Relaxed crystal structures

AgCu2SbSe4 (I-42m), relaxed in r2SCAN:
{"group": "I-42m", "cell": {"a": 5.849, "c": 11.297}, "sites": [["Ag", "2a", 0, 0, 0], ["Cu", "4d", 0, 0.5, 0.25], ["Sb", "2b", 0, 0, 0.5], ["Se", "8i", 0.245, 0.245, 0.3594]]}

SrYAgSe3 (Cmcm), relaxed in r2SCAN:
{"group": "Cmcm", "cell": {"a": 4.182, "b": 13.82, "c": 10.706}, "sites": [["Ag", "4c", 0, 0.473, 0.25], ["Sr", "4c", 0, 0.7548, 0.25], ["Y", "4a", 0, 0, 0], ["Se", "4c", 0, 0.0892, 0.25], ["Se", "8f", 0, 0.3599, 0.0557]]}

Ag2CuAsSe4 (I-42m), relaxed in r2SCAN:
{"group": "I-42m", "cell": {"a": 5.611, "c": 12.381}, "sites": [["Cu", "2a", 0, 0, 0], ["Ag", "4d", 0, 0.5, 0.25], ["As", "2b", 0, 0, 0.5], ["Se", "8i", 0.2488, 0.2488, 0.3886]]}
